Relaxed structures from a DFT study of dicobalt hexacarbonyl tert-butylacetylene adsorbed on dried amorphous SiO2, with strained, exposed Si and 1.4 free OH per nm²

They can include metastable forms and reference structures, such as a clean host or a free molecule. Learned potentials proposed many of the starting structures, and made any amorphous part.

A slab (C12Co2H18O64Si29), relaxed in r2SCAN+rVV10 with the first 34 atoms held:
125
Lattice="12.0481 0 0 -0.1842 12.0409 0 0 0 34" pbc="T T F"
H 6.495 8.504 5
H 1.397 2.37 5.221
H 5.891 4.253 5.189
H 11.44 11.547 5.236
O 0.269 11.591 5.618
O 0.771 2.226 5.933
O 8.161 3.645 6.092
H 10.633 4.226 6.212
Si 6.606 3.958 6.436
Si 6.571 8.685 6.449
Si 0.771 0.764 6.654
O 7.192 10.182 6.744
H 2.94 4.14 6.884
Si 9.444 3.98 7.027
O 5.941 2.668 7.147
O 7.549 7.546 7.092
O 5.076 8.57 7.086
O 2.237 0.405 7.21
O 6.488 5.182 7.481
O 9.145 0.083 7.704
O 11.695 0.874 7.784
O 9.067 5.368 7.81
O 3.884 10.753 7.875
O 9.703 2.679 7.951
Si 7.654 6.183 7.968
Si 7.948 10.878 8
Si 3.326 0.06 8.346
Si 10.2 1.178 8.301
Si 4.285 9.267 8.312
O 8.806 9.659 8.647
O 2.967 8.441 8.835
O 6.863 11.426 9.101
O 5.329 9.28 9.562
O 2.308 11.819 9.685
Si 3.064 4.284 8.36
O 3.146 5.878 8.515
O 4.479 1.135 8.64
Si 5.378 2.458 8.632
O 4.429 3.691 9.029
O 1.838 3.621 9.201
O 7.368 6.4 9.547
O 6.696 2.378 9.574
Si 2.87 7.028 9.589
O 10.387 1.061 9.877
O 1.4 6.752 10.217
Si 9.114 9.487 10.255
O 9.15 3.204 10.594
O 10.559 10.095 10.609
O 11.818 3.178 10.735
Si 1.385 3.318 10.739
O 4.085 7.115 10.669
Si 7.045 11.566 10.706
Si 7.724 2.483 10.788
O 8.999 7.966 10.777
Si 10.493 2.297 10.926
Si 7.703 7.005 11.011
Si 5.023 8.422 10.958
O 7.969 10.31 11.075
Si 1.988 0.283 11.15
O 8.148 0.877 11.17
O 2.061 1.921 11.239
O 0.264 11.897 11.409
O 6.435 7.889 11.519
O 5.733 11.87 11.604
O 1.76 4.621 11.667
Si 1.16 6.154 11.713
Si 11.267 10.763 11.915
O 4.248 9.372 12
O 6.988 3.077 12.059
O 8.01 5.887 12.135
O 11.687 6.085 12.279
O 2.75 11.607 12.251
O 10.353 1.621 12.352
O 1.857 7.328 12.622
O 0.124 9.595 12.585
Si 9.15 0.557 12.93
O 10.051 11.318 12.882
Si 3.526 10.405 13.018
Si 6.168 0.037 13.267
Si 1.104 8.573 13.383
O 7.571 11.656 13.368
Si 7.309 2.702 13.616
Si 8.186 5.683 13.753
O 6.082 1.588 13.862
O 8.631 1.82 13.91
Si 11.361 6.284 13.888
O 2.383 9.531 13.86
O 4.759 11.144 13.855
O 9.762 6.027 14.077
O 7.628 4.192 14.22
O -0.006 7.746 14.306
O 0.852 0.284 14.579
O 7.269 6.703 14.604
H 7.595 7.6 14.713
O 0.123 5.221 14.795
H 11.79 4.35 14.932
O 9.139 9.195 15.128
C 0.059 11.712 15.328
C 9.938 9.832 15.641
O 10.918 2.691 15.681
C 10.492 1.842 16.32
O 7.117 11.627 16.385
Co 11.164 10.786 16.523
C 8.14 12 16.728
C 0.218 9.473 16.896
H 1.523 1.443 17.127
O 0.919 8.615 17.166
Co 9.896 0.533 17.36
H 2.016 11.193 18.031
C 1.221 1.688 18.147
H 0.474 2.483 18.103
C 11.383 11.887 18.138
C 10.386 11.001 18.286
C 9.267 1.464 18.7
H 2.095 2.075 18.673
C 0.674 0.461 18.874
H 9.949 10.318 18.997
C 1.604 11.453 19.007
H 1.237 10.542 19.483
O 8.829 2.071 19.565
H 2.412 11.859 19.619
H 11.472 1.631 20.227
C 0.196 0.863 20.277
H 11.844 0.002 20.817
H 1.034 1.268 20.846

A slab (C12Co2H18O64Si29), relaxed in r2SCAN+rVV10 with the first 34 atoms held:
125
Lattice="12.0481 0 0 -0.1842 12.0409 0 0 0 34" pbc="T T F"
H 6.495 8.504 5
H 1.397 2.37 5.221
H 5.891 4.253 5.189
H 11.44 11.547 5.236
O 0.269 11.591 5.618
O 0.771 2.226 5.933
O 8.161 3.645 6.092
H 10.633 4.226 6.212
Si 6.606 3.958 6.436
Si 6.571 8.685 6.449
Si 0.771 0.764 6.654
O 7.192 10.182 6.744
H 2.94 4.14 6.884
Si 9.444 3.98 7.027
O 5.941 2.668 7.147
O 7.549 7.546 7.092
O 5.076 8.57 7.086
O 2.237 0.405 7.21
O 6.488 5.182 7.481
O 9.145 0.083 7.704
O 11.695 0.874 7.784
O 9.067 5.368 7.81
O 3.884 10.753 7.875
O 9.703 2.679 7.951
Si 7.654 6.183 7.968
Si 7.948 10.878 8
Si 3.326 0.06 8.346
Si 10.2 1.178 8.301
Si 4.285 9.267 8.312
O 8.806 9.659 8.647
O 2.967 8.441 8.835
O 6.863 11.426 9.101
O 5.329 9.28 9.562
O 2.308 11.819 9.685
Si 2.98 4.295 8.356
O 3.07 5.888 8.521
Si 5.342 2.506 8.635
O 4.484 1.142 8.652
O 4.335 3.697 9.005
O 1.746 3.647 9.21
O 7.387 6.409 9.548
O 6.595 2.642 9.646
Si 2.867 7.041 9.606
O 10.464 1.074 9.87
O 1.413 6.799 10.283
Si 9.113 9.527 10.276
O 9.171 3.243 10.546
O 4.101 7.122 10.666
O 10.53 10.164 10.728
Si 7.072 11.623 10.681
Si 7.734 2.517 10.761
Si 1.371 3.323 10.767
O 9.015 7.996 10.783
O 8.117 0.937 10.863
Si 10.458 2.294 10.923
O 11.812 3.155 10.882
Si 7.735 7.012 11.007
Si 5.05 8.42 10.956
O 7.96 10.34 11.085
Si 2.032 0.293 11.162
O 2.097 1.932 11.223
O 6.458 7.88 11.525
O 0.317 11.911 11.504
O 5.793 11.919 11.643
O 1.775 4.626 11.687
Si 1.209 6.168 11.767
O 4.31 9.385 12.013
Si 11.338 10.758 12.013
O 8.06 5.89 12.128
O 7.218 2.969 12.196
O 10.22 1.59 12.338
O 11.737 6.129 12.342
O 2.828 11.635 12.254
O 0.221 9.551 12.568
O 1.946 7.303 12.698
Si 3.611 10.434 13.026
O 10.257 11.326 13.145
Si 9.33 0.52 13.228
Si 6.261 0.076 13.277
O 7.694 11.711 13.319
O 4.588 4.798 13.432
Si 1.203 8.578 13.424
Si 8.239 5.697 13.746
Si 7.533 2.647 13.759
Si 11.381 6.368 13.932
O 2.469 9.562 13.874
O 4.857 11.167 13.864
O 6.248 1.574 13.981
H 1.771 1.409 14.109
H 3.266 2.348 14.051
O 9.771 6.191 14.087
O 8.819 1.744 14.243
H 1.713 3.18 14.235
O 7.857 4.175 14.265
O 0.093 7.777 14.374
C 2.279 2.288 14.514
C 4.512 4.705 14.571
O 7.2 6.614 14.577
H 7.298 7.568 14.562
O 0.038 5.237 14.863
H 11.614 4.409 14.979
H 2.931 0.059 15.926
H 4.318 1.154 15.988
C 2.389 2.149 16.04
H 0.562 0.994 16.152
Co 4.46 4.6 16.317
C 3.313 0.98 16.376
H 0.322 2.727 16.448
H 1.795 5.44 16.413
C 0.992 1.882 16.621
C 2.894 3.444 16.605
C 5.84 3.53 16.616
C 2.563 4.74 16.699
C 4.977 6.278 16.655
O 6.729 2.829 16.797
O 5.253 7.367 16.855
H 3.376 0.825 17.454
H 1.04 1.705 17.696
Co 3.27 4.133 18.405
C 4.298 2.847 19.095
C 1.751 3.836 19.216
C 3.717 5.633 19.262
O 4.949 2.02 19.539
O 0.753 3.672 19.75
O 3.994 6.6 19.801

A slab (C12Co2H18O64Si29), relaxed in r2SCAN+rVV10 with the first 34 atoms held:
125
Lattice="12.0481 0 0 -0.1842 12.0409 0 0 0 34" pbc="T T F"
H 6.495 8.504 5
H 1.397 2.37 5.221
H 5.891 4.253 5.189
H 11.44 11.547 5.236
O 0.269 11.591 5.618
O 0.771 2.226 5.933
O 8.161 3.645 6.092
H 10.633 4.226 6.212
Si 6.606 3.958 6.436
Si 6.571 8.685 6.449
Si 0.771 0.764 6.654
O 7.192 10.182 6.744
H 2.94 4.14 6.884
Si 9.444 3.98 7.027
O 5.941 2.668 7.147
O 7.549 7.546 7.092
O 5.076 8.57 7.086
O 2.237 0.405 7.21
O 6.488 5.182 7.481
O 9.145 0.083 7.704
O 11.695 0.874 7.784
O 9.067 5.368 7.81
O 3.884 10.753 7.875
O 9.703 2.679 7.951
Si 7.654 6.183 7.968
Si 7.948 10.878 8
Si 3.326 0.06 8.346
Si 10.2 1.178 8.301
Si 4.285 9.267 8.312
O 8.806 9.659 8.647
O 2.967 8.441 8.835
O 6.863 11.426 9.101
O 5.329 9.28 9.562
O 2.308 11.819 9.685
Si 2.969 4.298 8.358
O 3.035 5.89 8.543
Si 5.337 2.514 8.634
O 4.481 1.147 8.654
O 4.332 3.709 8.999
O 1.745 3.633 9.21
O 7.392 6.41 9.55
Si 2.849 7.05 9.624
O 6.584 2.666 9.653
O 10.465 1.073 9.867
O 1.404 6.822 10.329
Si 9.121 9.533 10.276
O 9.174 3.252 10.532
O 4.096 7.127 10.673
O 10.537 10.171 10.731
Si 7.079 11.628 10.677
O 8.109 0.95 10.837
Si 7.737 2.529 10.752
Si 1.372 3.326 10.772
O 9.02 8.001 10.784
Si 10.458 2.3 10.913
O 11.812 3.157 10.861
Si 7.742 7.014 11.008
Si 5.054 8.422 10.955
O 7.969 10.348 11.084
Si 2.043 0.302 11.164
O 2.11 1.94 11.233
O 6.461 7.879 11.525
O 0.327 11.925 11.507
O 5.807 11.92 11.649
O 1.795 4.632 11.68
Si 1.22 6.169 11.813
O 4.324 9.395 12.011
Si 11.357 10.762 12.012
O 8.064 5.896 12.135
O 7.239 2.977 12.197
O 10.192 1.584 12.316
O 2.85 11.657 12.259
O 11.772 6.084 12.44
O 0.257 9.559 12.538
O 1.957 7.309 12.738
Si 3.626 10.443 13.024
Si 9.354 0.515 13.238
O 10.285 11.331 13.153
Si 6.291 0.072 13.278
O 7.72 11.706 13.319
Si 1.213 8.601 13.441
O 0.335 2.772 13.737
Si 7.569 2.647 13.755
Si 8.244 5.704 13.756
O 2.491 9.579 13.874
O 4.883 11.166 13.867
O 6.282 1.572 13.98
Si 11.381 6.409 14.011
H 4.039 4.049 14.055
O 9.76 6.228 14.103
H 3.703 1.179 14.33
O 8.845 1.737 14.258
O 7.891 4.17 14.275
O 0.083 7.837 14.385
H 2.404 4.558 14.519
H 7.186 7.547 14.455
O 7.17 6.596 14.576
C 0.8 2.284 14.665
C 3.454 4.581 14.809
H 3.778 5.624 14.825
O -0.018 5.366 15.07
H 11.54 4.553 15.211
C 3.33 1.456 15.3
O 0.257 10.875 15.625
C 0.687 11.921 15.8
H 5.729 3.396 15.897
Co 1.534 1.514 16.036
C 3.24 2.514 16.12
C 3.649 3.956 16.201
H 5.498 5.042 16.494
C 5.138 4.015 16.573
H 1.787 4.787 16.946
O 3.088 9.998 17.041
C 5.383 0.833 17.083
O 6.525 0.776 17.05
Co 3.635 0.861 17.112
C 3.217 11.132 17.076
C 2.836 4.728 17.238
H 3.217 5.748 17.321
C 0.673 2.214 17.437
H 5.302 3.661 17.593
H 2.905 4.258 18.221
O 0.123 2.669 18.328
C 3.308 1.407 18.78
O 3.101 1.786 19.837

A slab (C12Co2H18O64Si29), relaxed in r2SCAN+rVV10 with the first 34 atoms held:
125
Lattice="12.0481 0 0 -0.1842 12.0409 0 0 0 34" pbc="T T F"
H 6.495 8.504 5
H 1.397 2.37 5.221
H 5.891 4.253 5.189
H 11.44 11.547 5.236
O 0.269 11.591 5.618
O 0.771 2.226 5.933
O 8.161 3.645 6.092
H 10.633 4.226 6.212
Si 6.606 3.958 6.436
Si 6.571 8.685 6.449
Si 0.771 0.764 6.654
O 7.192 10.182 6.744
H 2.94 4.14 6.884
Si 9.444 3.98 7.027
O 5.941 2.668 7.147
O 7.549 7.546 7.092
O 5.076 8.57 7.086
O 2.237 0.405 7.21
O 6.488 5.182 7.481
O 9.145 0.083 7.704
O 11.695 0.874 7.784
O 9.067 5.368 7.81
O 3.884 10.753 7.875
O 9.703 2.679 7.951
Si 7.654 6.183 7.968
Si 7.948 10.878 8
Si 3.326 0.06 8.346
Si 10.2 1.178 8.301
Si 4.285 9.267 8.312
O 8.806 9.659 8.647
O 2.967 8.441 8.835
O 6.863 11.426 9.101
O 5.329 9.28 9.562
O 2.308 11.819 9.685
Si 2.982 4.291 8.355
O 3.073 5.885 8.511
Si 5.343 2.504 8.634
O 4.484 1.142 8.651
O 4.338 3.697 9.007
O 1.751 3.641 9.212
O 7.38 6.412 9.545
O 6.599 2.638 9.641
Si 2.868 7.036 9.596
O 10.463 1.076 9.87
O 1.414 6.787 10.27
Si 9.112 9.527 10.277
O 9.172 3.242 10.547
O 4.104 7.117 10.653
O 10.527 10.159 10.736
Si 7.069 11.621 10.683
Si 7.734 2.518 10.76
Si 1.377 3.314 10.77
O 9.015 7.993 10.777
O 8.112 0.937 10.871
Si 10.46 2.296 10.925
O 11.816 3.156 10.883
Si 7.74 7.008 11.002
Si 5.052 8.414 10.953
O 7.955 10.337 11.085
Si 2.03 0.283 11.166
O 2.096 1.923 11.227
O 6.456 7.864 11.532
O 0.317 11.894 11.506
O 5.787 11.912 11.643
O 1.796 4.62 11.685
Si 1.215 6.158 11.754
O 4.316 9.369 12.022
Si 11.329 10.754 12.026
O 8.069 5.87 12.107
O 7.204 2.982 12.186
O 10.219 1.596 12.341
O 11.745 6.108 12.33
O 2.825 11.619 12.254
O 0.198 9.541 12.597
O 1.946 7.299 12.681
Si 3.609 10.423 13.029
O 10.245 11.333 13.146
Si 9.322 0.53 13.229
Si 6.253 0.076 13.277
O 7.688 11.719 13.322
O 4.756 5.936 13.391
Si 1.197 8.561 13.424
Si 8.264 5.699 13.727
Si 7.512 2.659 13.752
Si 11.408 6.308 13.93
O 2.468 9.541 13.874
O 4.851 11.162 13.868
O 6.233 1.579 13.97
H 6.585 7.102 14.04
O 9.81 6.082 14.097
O 8.802 1.763 14.233
O 7.808 4.194 14.264
C 4.374 5.42 14.343
O 2.065 2.67 14.385
O 0.112 7.727 14.379
O 7.373 6.805 14.503
O 0.1 5.185 14.838
C 2.732 3.425 14.924
H 11.708 4.34 14.96
H 5.141 7.786 15.559
Co 3.783 4.603 15.759
H 1.74 6.483 15.999
C 5.222 3.699 16.293
H 3.829 8.676 16.346
C 2.556 5.948 16.454
C 4.797 8.198 16.507
O 6.144 3.118 16.642
H 5.514 8.96 16.821
H 6.524 6.122 16.933
O 0.37 2.953 17.103
C 3.726 6.066 17.087
C 1.259 3.591 17.439
C 4.696 7.101 17.578
Co 2.606 4.659 17.901
C 6.072 6.497 17.852
H 6.737 7.257 18.268
H 6.002 5.678 18.57
H 3.139 8.125 18.716
C 3.764 3.746 18.905
C 4.143 7.723 18.869
C 1.768 5.569 19.139
H 4.794 8.54 19.184
O 4.511 3.172 19.552
H 4.105 6.986 19.672
O 1.194 6.152 19.937

A slab (C12Co2H18O64Si29), relaxed in r2SCAN+rVV10 with the first 34 atoms held:
125
Lattice="12.0481 0 0 -0.1842 12.0409 0 0 0 34" pbc="T T F"
H 6.495 8.504 5
H 1.397 2.37 5.221
H 5.891 4.253 5.189
H 11.44 11.547 5.236
O 0.269 11.591 5.618
O 0.771 2.226 5.933
O 8.161 3.645 6.092
H 10.633 4.226 6.212
Si 6.606 3.958 6.436
Si 6.571 8.685 6.449
Si 0.771 0.764 6.654
O 7.192 10.182 6.744
H 2.94 4.14 6.884
Si 9.444 3.98 7.027
O 5.941 2.668 7.147
O 7.549 7.546 7.092
O 5.076 8.57 7.086
O 2.237 0.405 7.21
O 6.488 5.182 7.481
O 9.145 0.083 7.704
O 11.695 0.874 7.784
O 9.067 5.368 7.81
O 3.884 10.753 7.875
O 9.703 2.679 7.951
Si 7.654 6.183 7.968
Si 7.948 10.878 8
Si 3.326 0.06 8.346
Si 10.2 1.178 8.301
Si 4.285 9.267 8.312
O 8.806 9.659 8.647
O 2.967 8.441 8.835
O 6.863 11.426 9.101
O 5.329 9.28 9.562
O 2.308 11.819 9.685
Si 2.975 4.298 8.355
Si 5.332 2.513 8.629
O 3.014 5.882 8.59
O 4.474 1.151 8.653
O 4.34 3.716 8.996
O 1.753 3.583 9.165
O 7.351 6.43 9.536
O 6.58 2.648 9.639
Si 2.836 7.065 9.649
O 10.486 1.099 9.875
O 1.387 6.881 10.347
Si 9.097 9.512 10.298
O 9.152 3.286 10.492
Si 7.737 2.531 10.73
Si 1.352 3.314 10.722
O 4.056 7.163 10.722
Si 7.101 11.647 10.67
O 8.153 0.961 10.805
O 11.792 3.216 10.8
O 8.976 7.976 10.801
O 10.502 10.139 10.824
Si 10.445 2.36 10.885
Si 7.672 7.012 11.009
Si 5.035 8.448 10.959
O 7.947 10.346 11.09
Si 2.045 0.272 11.173
O 1.999 1.907 11.228
O 6.432 7.918 11.531
O 1.788 4.626 11.612
O 0.413 11.714 11.602
O 5.83 11.974 11.631
Si 1.063 6.1 11.733
O 4.319 9.461 11.983
O 7.846 5.835 12.1
O 11.541 5.836 12.063
Si 11.284 10.725 12.137
O 7.229 2.963 12.169
O 2.97 11.776 12.237
O 10.238 1.729 12.341
O 1.505 7.193 12.883
O -0.063 9.468 12.894
Si 3.804 10.606 12.971
O 10.272 11.483 13.203
Si 6.346 0.141 13.254
Si 9.36 0.683 13.252
O 7.766 11.841 13.278
Si 8.061 5.536 13.698
Si 11.118 5.746 13.654
Si 0.492 8.189 13.699
Si 7.393 2.69 13.76
O 9.634 5.202 13.839
O 2.685 9.842 13.91
O 5.029 11.193 13.867
O 6.183 1.594 13.977
O 4.305 6.896 13.982
O 8.77 1.913 14.231
O 11.325 7.261 14.23
O 7.295 4.209 14.312
O 0.101 4.765 14.432
H 11.879 3.857 14.577
O 7.76 6.846 14.568
H 6.894 7.122 14.89
C 4.613 7.396 14.97
O 1.286 8.702 15.078
C 2.385 9.432 15.131
H 1.982 6.341 15.907
O 7.132 10.222 15.973
C 6.352 9.403 16.157
H 3.371 5.393 16.457
Co 5.131 8.152 16.483
O 4.865 0.265 16.728
Co 3.271 9.743 16.749
C 4.126 11.308 16.656
C 2.422 5.835 16.766
H 1.748 5.026 17.055
C 6.113 6.92 17.255
H 0.709 7.784 17.604
C 3.467 7.98 17.561
C 1.863 10.289 17.604
O 6.768 6.133 17.768
C 2.62 6.794 17.939
C 4.293 8.882 18.121
O 0.942 10.691 18.154
C 1.247 7.293 18.415
H 4.288 5.678 18.799
H 0.654 6.442 18.756
C 3.308 6.052 19.095
H 4.748 9.143 19.063
H 1.347 7.994 19.245
H 2.7 5.196 19.396
H 3.433 6.706 19.959
